Relaxed crystal structures

Al7C (P4/mmm), relaxed in r2SCAN:
{"group": "P4/mmm", "cell": {"a": 2.911, "c": 15.666}, "sites": [["Al", "1a", 0, 0, 0], ["Al", "2g", 0, 0, 0.4165], ["Al", "2h", 0.5, 0.5, 0.1292], ["Al", "2h", 0.5, 0.5, 0.2987], ["C", "1c", 0.5, 0.5, 0]]}

Al7C (R-3m), relaxed in r2SCAN:
{"group": "R-3m", "cell": {"a": 2.975, "c": 46.78}, "sites": [["C", "3a", 0, 0, 0], ["Al", "3b", 0, 0, 0.5], ["Al", "6c", 0, 0, 0.356], ["Al", "6c", 0, 0, 0.0717], ["Al", "6c", 0, 0, 0.2143]]}

Al7C (P3), relaxed in r2SCAN:
{"group": "P3", "cell": {"a": 5.661, "c": 39.034}, "sites": [["C", "1a", 0, 0, 0], ["C", "1b", "1/3", "2/3", 0.0004], ["C", "1c", "2/3", "1/3", 0.0001], ["Al", "3d", 0.3338, 0.0022, 0.0241], ["C", "3d", 0.3336, 0.0005, 0.0744], ["Al", "1a", 0, 0, 0.0816], ["Al", "1b", "1/3", "2/3", 0.0796], ["Al", "1c", "2/3", "1/3", 0.0823], ["Al", "3d", 0.3262, -0.0149, 0.1312], ["Al", "1b", "1/3", "2/3", 0.1919], ["Al", "3d", 0.3315, 0.1725, 0.1943], ["Al", "1c", "2/3", "1/3", 0.2532], ["Al", "3d", 0.1646, 0.3358, 0.253], ["Al", "1a", 0, 0, 0.3119], ["Al", "3d", 0.5006, 0.0006, 0.3122], ["Al", "1b", "1/3", "2/3", 0.3712], ["Al", "3d", 0.3328, 0.1658, 0.3712], ["Al", "1c", "2/3", "1/3", 0.4302], ["Al", "3d", 0.1664, 0.3331, 0.4303], ["Al", "1a", 0, 0, 0.4895], ["Al", "3d", 0.4999, 0.0002, 0.4893], ["Al", "1b", "1/3", "2/3", 0.5484], ["Al", "3d", 0.3333, 0.1665, 0.5483], ["Al", "1c", "2/3", "1/3", 0.6072], ["Al", "3d", 0.1664, 0.3331, 0.6073], ["Al", "1a", 0, 0, 0.6664], ["Al", "3d", 0.5004, 0.0007, 0.6664], ["Al", "1b", "1/3", "2/3", 0.7249], ["Al", "3d", 0.3328, 0.1662, 0.7256], ["Al", "1c", "2/3", "1/3", 0.7844], ["Al", "3d", 0.1678, 0.337, 0.7843], ["Al", "1a", 0, 0, 0.8406], ["Al", "3d", 0.5061, 0.002, 0.8454], ["Al", "1a", 0, 0, 0.9141], ["Al", "1b", "1/3", "2/3", 0.9142], ["Al", "1c", "2/3", "1/3", 0.9142], ["C", "3d", 0.666, -0.0002, 0.9239], ["Al", "3d", 0.6653, -0.0007, 0.9727]]}

Al7C (P321), relaxed in r2SCAN:
{"group": "P321", "cell": {"a": 5.656, "c": 38.066}, "sites": [["Al", "1a", 0, 0, 0], ["Al", "2d", "1/3", "2/3", 0.0055], ["C", "3e", 0.3336, 0, 0], ["Al", "6g", 0.338, 0.0146, 0.0534], ["C", "2c", 0, 0, 0.0738], ["C", "2d", "1/3", "2/3", 0.0702], ["C", "2d", "2/3", "1/3", 0.0752], ["Al", "6g", 0.6542, -0.0119, 0.1068], ["Al", "2d", "1/3", "2/3", 0.1656], ["Al", "6g", 0.3335, 0.1488, 0.1682], ["Al", "2c", 0, 0, 0.2284], ["Al", "6g", 0.5035, -0.0025, 0.2276], ["Al", "2d", "2/3", "1/3", 0.2883], ["Al", "6g", 0.166, 0.3332, 0.2886], ["Al", "2d", "1/3", "2/3", 0.3491], ["Al", "6g", 0.3336, 0.167, 0.349], ["Al", "2c", 0, 0, 0.4092], ["Al", "6g", 0.5, 0.0002, 0.4093], ["Al", "2d", "2/3", "1/3", 0.4698], ["Al", "6g", 0.1665, 0.3332, 0.4697]]}

Al7C (P-1), relaxed in r2SCAN:
{"group": "P-1", "cell": {"a": 5.721, "b": 5.711, "c": 42.652, "alpha": 87.3, "beta": 92.29, "gamma": 119.69}, "sites": [["Al", "2i", 0.3382, -0.0003, 0.022], ["Al", "2i", 0.0034, 0.3239, 0.0214], ["Al", "2i", 0.6672, 0.6552, 0.0224], ["C", "2i", 0.6692, -0.012, 0.0284], ["C", "2i", 0.0059, 0.66, 0.0283], ["C", "2i", 0.3389, 0.327, 0.0326], ["Al", "2i", 0.6858, -0.0246, 0.073], ["Al", "2i", 0.0049, 0.634, 0.073], ["Al", "2i", 0.3462, 0.3699, 0.0785], ["C", "2i", -0.0142, 0.2983, 0.0948], ["C", "2i", 0.7119, 0.6619, 0.0958], ["Al", "2i", -0.0869, -0.0186, 0.1256], ["Al", "2i", 0.351, 0.9199, 0.1272], ["Al", "2i", 0.8016, 0.4203, 0.1259], ["Al", "2i", 0.2032, 0.0943, 0.1786], ["Al", "2i", 0.6905, 0.0752, 0.1781], ["Al", "2i", 0.1862, 0.5779, 0.1774], ["Al", "2i", 0.6888, 0.583, 0.1809], ["Al", "2i", 0.5374, 0.7388, 0.2329], ["Al", "2i", 0.0428, 0.7399, 0.2319], ["Al", "2i", 0.5421, 0.2379, 0.2329], ["Al", "2i", 0.0392, 0.2366, 0.2328], ["Al", "2i", 0.8833, 0.3917, 0.286], ["Al", "2i", 0.3817, 0.3899, 0.2861], ["Al", "2i", 0.8824, 0.8899, 0.2859], ["Al", "2i", 0.381, 0.8898, 0.2865], ["Al", "2i", 0.2242, 0.0432, 0.3398], ["Al", "2i", 0.7245, 0.0429, 0.3396], ["Al", "2i", 0.2245, 0.5432, 0.3399], ["Al", "2i", 0.7244, 0.5429, 0.3396], ["Al", "2i", 0.5661, 0.6952, 0.3931], ["Al", "2i", 0.0656, 0.6949, 0.3931], ["Al", "2i", 0.566, 0.1953, 0.393], ["Al", "2i", 0.0654, 0.1947, 0.3932], ["Al", "2i", 0.9078, 0.3474, 0.4466], ["Al", "2i", 0.4079, 0.3472, 0.4465], ["Al", "2i", 0.908, 0.8476, 0.4466], ["Al", "2i", 0.4077, 0.8474, 0.4465], ["Al", "2i", 0.2502, 0.0001, 0.5], ["Al", "2i", 0.25, 0.5001, 0.4999]]}

Al7C (P3), relaxed in r2SCAN:
{"group": "P3", "cell": {"a": 5.704, "c": 38.132}, "sites": [["Al", "3d", 0.4022, 0.0033, 0.9164], ["C", "3d", 0.3359, 0.0014, 0.9662], ["Al", "1a", 0, 0, 0.9729], ["Al", "1b", "1/3", "2/3", 0.9763], ["Al", "1c", "2/3", "1/3", 0.9767], ["Al", "3d", 0.3313, 0.001, 0.024], ["C", "1a", 0, 0, 0.0327], ["C", "1b", "1/3", "2/3", 0.0317], ["C", "1c", "2/3", "1/3", 0.0328], ["Al", "1a", 0, 0, 0.0835], ["Al", "1b", "1/3", "2/3", 0.0819], ["Al", "1c", "2/3", "1/3", 0.0835], ["C", "3d", 0.3333, -0.0008, 0.1082], ["Al", "3d", 0.6501, -0.0168, 0.1358], ["Al", "1b", "1/3", "2/3", 0.1963], ["Al", "3d", 0.3334, 0.1722, 0.2003], ["Al", "1a", 0, 0, 0.2596], ["Al", "3d", 0.501, -0.0026, 0.2592], ["Al", "1c", "2/3", "1/3", 0.3188], ["Al", "3d", 0.1672, 0.3332, 0.3194], ["Al", "1b", "1/3", "2/3", 0.3793], ["Al", "3d", 0.3339, 0.1678, 0.3792], ["Al", "1a", 0, 0, 0.4391], ["Al", "3d", 0.5002, 0, 0.4392], ["Al", "1c", "2/3", "1/3", 0.499], ["Al", "3d", 0.1669, 0.3336, 0.499], ["Al", "1b", "1/3", "2/3", 0.5589], ["Al", "3d", 0.3337, 0.1671, 0.5589], ["Al", "1a", 0, 0, 0.619], ["Al", "3d", 0.4996, -0.0007, 0.6189], ["Al", "1c", "2/3", "1/3", 0.6787], ["Al", "3d", 0.1671, 0.3338, 0.6788], ["Al", "1b", "1/3", "2/3", 0.7387], ["Al", "3d", 0.3331, 0.168, 0.7383], ["Al", "1a", 0, 0, 0.7983], ["Al", "3d", 0.4967, 0.0009, 0.7983], ["Al", "1c", "2/3", "1/3", 0.8596], ["Al", "3d", 0.1892, 0.3291, 0.8583]]}

Al21C2N (P321), no spin, relaxed in r2SCAN:
{"group": "P321", "cell": {"a": 5.748, "c": 37.824}, "sites": [["Al", "2c", 0, 0, 0.055], ["Al", "2c", 0, 0, 0.2297], ["Al", "2c", 0, 0, 0.4099], ["Al", "2d", "1/3", "2/3", 0.0521], ["Al", "2d", "1/3", "2/3", 0.1688], ["Al", "2d", "1/3", "2/3", 0.3498], ["Al", "2d", "1/3", "2/3", 0.5301], ["Al", "2d", "1/3", "2/3", 0.7103], ["Al", "2d", "1/3", "2/3", 0.9473], ["Al", "3e", 0.3307, 0, 0], ["Al", "6g", 0.0001, 0.5003, 0.5902], ["Al", "6g", 0.0007, 0.4959, 0.2297], ["Al", "6g", 0.0081, 0.3971, 0.1114], ["Al", "6g", 0.1364, 0.8077, 0.8306], ["Al", "6g", 0.1652, 0.8323, 0.2899], ["Al", "6g", 0.1664, 0.8328, 0.6501], ["Al", "6g", 0.1667, 0.3334, 0.47], ["C", "6g", 0.001, 0.3353, 0.0606], ["N", "1a", 0, 0, 0], ["N", "2d", "1/3", "2/3", 0.9997]]}

Al7C (R-3), relaxed in r2SCAN:
{"group": "R-3", "cell": {"a": 5.763, "c": 74.233}, "sites": [["Al", "18f", 0.3368, 0.0002, 0.0123], ["C", "18f", 0.6707, -0.0001, 0.0176], ["Al", "18f", 0.5466, -0.0005, 0.0447], ["Al", "6c", 0, 0, 0.041], ["Al", "18f", 0.3277, 0.1551, 0.0745], ["Al", "6c", 0, 0, 0.4081], ["Al", "18f", 0.1701, 0.3337, 0.1054], ["Al", "6c", 0, 0, 0.2283], ["Al", "18f", 0.5005, 0.0006, 0.136], ["Al", "6c", 0, 0, 0.136], ["Al", "3b", 0, 0, 0.5], ["Al", "9d", 0.5, 0, 0.5]]}

Al7C (P2/m), relaxed in r2SCAN:
{"group": "P2/m", "cell": {"a": 5.757, "b": 3.166, "c": 67.052, "beta": 89.92}, "sites": [["C", "1a", 0, 0, 0], ["C", "1e", 0.5, 0.5, 0], ["Al", "2m", 0.3367, 0, 0.015], ["Al", "2n", 0.8373, 0.5, 0.015], ["C", "2m", 0.3327, 0, 0.0435], ["C", "2n", 0.834, 0.5, 0.0436], ["Al", "2m", 0.0064, 0, 0.0486], ["Al", "2n", 0.5074, 0.5, 0.0489], ["Al", "2m", 0.3298, 0, 0.0763], ["Al", "2n", 0.8345, 0.5, 0.0769], ["C", "2m", 0.0057, 0, 0.0824], ["C", "2n", 0.5059, 0.5, 0.0807], ["Al", "2m", 0.0175, 0, 0.1117], ["Al", "2n", 0.4962, 0.5, 0.109], ["Al", "2n", 0.2465, 0.5, 0.1409], ["Al", "2n", 0.7641, 0.5, 0.1398], ["Al", "2m", 0.001, 0, 0.1676], ["Al", "2m", 0.5064, 0, 0.1673], ["Al", "2n", 0.2546, 0.5, 0.1947], ["Al", "2n", 0.7529, 0.5, 0.1951], ["Al", "2m", 0.0042, 0, 0.2224], ["Al", "2m", 0.5028, 0, 0.2224], ["Al", "2n", 0.2527, 0.5, 0.2502], ["Al", "2n", 0.7531, 0.5, 0.2501], ["Al", "2m", 0.0023, 0, 0.2778], ["Al", "2m", 0.5028, 0, 0.2778], ["Al", "2n", 0.2525, 0.5, 0.3056], ["Al", "2n", 0.7523, 0.5, 0.3056], ["Al", "2m", 0.0022, 0, 0.3333], ["Al", "2m", 0.502, 0, 0.3333], ["Al", "2n", 0.2517, 0.5, 0.3611], ["Al", "2n", 0.7517, 0.5, 0.3611], ["Al", "2m", 0.0014, 0, 0.3889], ["Al", "2m", 0.5014, 0, 0.3888], ["Al", "2n", 0.2512, 0.5, 0.4166], ["Al", "2n", 0.7511, 0.5, 0.4166], ["Al", "2m", 0.0008, 0, 0.4444], ["Al", "2m", 0.5007, 0, 0.4444], ["Al", "2n", 0.2503, 0.5, 0.4722], ["Al", "2n", 0.7504, 0.5, 0.4722], ["Al", "1c", 0, 0, 0.5], ["Al", "1g", 0.5, 0, 0.5]]}

Al7C (R-3), no spin, relaxed in r2SCAN:
{"group": "R-3", "cell": {"a": 7.532, "c": 7.147}, "sites": [["C", "3a", 0, 0, 0], ["Al", "3b", 0, 0, 0.5], ["Al", "18f", 0.4262, 0.1461, 0.5041]]}

Al7C (P3), relaxed in r2SCAN:
{"group": "P3", "cell": {"a": 5.708, "c": 38.075}, "sites": [["Al", "3d", 0.3724, 0.0345, 0.9164], ["C", "3d", 0.3349, 0.0014, 0.9668], ["Al", "3d", 0.6669, -0.0021, 0.9757], ["Al", "3d", 0.3343, 0.0012, 0.0245], ["C", "3d", 0.6664, -0.001, 0.0328], ["Al", "3d", 0.6637, -0.0005, 0.0834], ["C", "3d", 0.333, 0.0004, 0.1087], ["Al", "1a", 0, 0, 0.1345], ["Al", "1b", "1/3", "2/3", 0.1374], ["Al", "1c", "2/3", "1/3", 0.1372], ["Al", "1a", 0, 0, 0.2017], ["Al", "3d", 0.5095, -0.0017, 0.1987], ["Al", "1b", "1/3", "2/3", 0.2588], ["Al", "3d", 0.337, 0.1679, 0.2593], ["Al", "1c", "2/3", "1/3", 0.3196], ["Al", "3d", 0.1674, 0.3333, 0.3192], ["Al", "1a", 0, 0, 0.3793], ["Al", "3d", 0.5002, -0.0005, 0.3795], ["Al", "1b", "1/3", "2/3", 0.4394], ["Al", "3d", 0.3334, 0.167, 0.4392], ["Al", "1c", "2/3", "1/3", 0.4991], ["Al", "3d", 0.1668, 0.3331, 0.4992], ["Al", "1a", 0, 0, 0.5591], ["Al", "3d", 0.5001, 0, 0.559], ["Al", "1b", "1/3", "2/3", 0.619], ["Al", "3d", 0.3336, 0.1669, 0.6191], ["Al", "1c", "2/3", "1/3", 0.679], ["Al", "3d", 0.1667, 0.3331, 0.6788], ["Al", "1a", 0, 0, 0.7387], ["Al", "3d", 0.5012, -0.0004, 0.7387], ["Al", "1b", "1/3", "2/3", 0.7991], ["Al", "3d", 0.8293, 0.6676, 0.7986], ["Al", "1c", "2/3", "1/3", 0.8587], ["Al", "3d", 0.6663, 0.863, 0.8591]]}

Al31C6 (R-3), no spin, relaxed in r2SCAN:
{"group": "R-3", "cell": {"a": 5.658, "c": 115.062}, "sites": [["Al", "18f", 0.3331, -0.0001, 0.008], ["C", "18f", 0.6665, 0.0001, 0.011], ["Al", "18f", 0.6642, 0, 0.0277], ["C", "18f", 0.333, -0.0003, 0.0363], ["Al", "6c", 0, 0, 0.0447], ["Al", "6c", 0, 0, 0.3788], ["Al", "6c", 0, 0, 0.2878], ["Al", "6c", 0, 0, 0.067], ["Al", "18f", 0.5103, 0.0016, 0.0661], ["Al", "6c", 0, 0, 0.2471], ["Al", "18f", 0.1678, 0.3362, 0.0863], ["Al", "6c", 0, 0, 0.4398], ["Al", "18f", 0.333, 0.1672, 0.1064], ["Al", "6c", 0, 0, 0.1265], ["Al", "18f", 0.5004, 0.0004, 0.1265], ["Al", "6c", 0, 0, 0.1867], ["Al", "18f", 0.1669, 0.3335, 0.1466], ["Al", "3b", 0, 0, 0.5], ["Al", "9d", 0.5, 0, 0.5]]}

Al7C (P21/c), relaxed in r2SCAN:
{"group": "P2_1/c", "cell": {"a": 57.961, "b": 3.02, "c": 5.49, "beta": 90.34}, "sites": [["Al", "4e", 0.017, 0.25, 0.3764], ["Al", "4e", 0.0507, 0.7494, 0.1292], ["Al", "4e", 0.0846, 0.2506, 0.3812], ["Al", "4e", 0.1183, 0.7503, 0.134], ["Al", "4e", 0.1521, 0.2513, 0.887], ["Al", "4e", 0.1859, 0.7487, 0.6389], ["Al", "4e", 0.2196, 0.25, 0.3914], ["Al", "4e", 0.2533, 0.7456, 0.1452], ["Al", "4e", 0.2871, 0.2401, 0.8946], ["Al", "4e", 0.3209, 0.6994, 0.651], ["Al", "4e", 0.3612, 0.499, 0.9739], ["Al", "4e", 0.3968, 0.5016, 0.6468], ["Al", "4e", 0.4419, 0.5004, 0.6529], ["Al", "4e", 0.4774, 0, 0.4869], ["C", "4e", 0.3791, 0.0028, 0.8122], ["C", "4e", 0.4595, 0.0002, 0.8201]]}
